Relaxed surfaces of LiO2Ti5C4 (P-3m1)

Miller indices refer to the conventional cell with roughly a = 3.0 Å, c = 14.5 Å. A slab's termination, or an adsorbate's site, needn't be the most stable one. Unless it was free, the lattice is the bulk crystal's, which may come from another functional.

A (0001) slab (8 C, 2 Li, 4 O and 10 Ti atoms), relaxed in r2SCAN:
24
Lattice="3.0308 0 0 0 5.2495 0 0 0 29.5066" pbc="T T F"
Li 0 0.043 7.762
O 1.515 4.453 8.588
O 0 1.697 8.698
Ti 1.515 0.896 9.837
Ti 0 3.464 9.766
C 1.515 2.641 10.957
C 0 5.235 10.976
Ti 0 1.752 12.295
Ti 1.515 4.375 12.28
C 1.515 0.876 13.495
C 0 3.499 13.495
Ti 1.515 2.626 14.756
Ti 0 5.249 14.751
C 0 1.748 16.012
C 1.515 4.375 16.011
Ti 1.515 0.872 17.212
Ti 0 3.499 17.226
C 1.515 2.64 18.53
C 0 5.233 18.549
Ti 0 1.729 19.67
Ti 1.515 4.41 19.741
O 1.515 0.928 20.809
O 0 3.422 20.919
Li 1.515 2.582 21.745

A (0001) slab (4 C, 1 Li, 2 O and 5 Ti atoms), relaxed in r2SCAN with the first 4 atoms held:
12
Lattice="3.0308 0 0 -1.5154 2.6247 0 0 0 28.2134" pbc="T T F"
Ti 0 1.75 12.289
C 1.515 0.875 13.495
Ti 0 0 14.753
C 0 1.75 16.012
Li 0 0 7.657
O 0 1.75 8.518
Ti 1.515 0.875 9.842
C 0 0 10.96
Ti 1.515 0.875 17.262
C 0 0 18.519
Ti 0 1.75 19.83
O 1.515 0.875 20.721
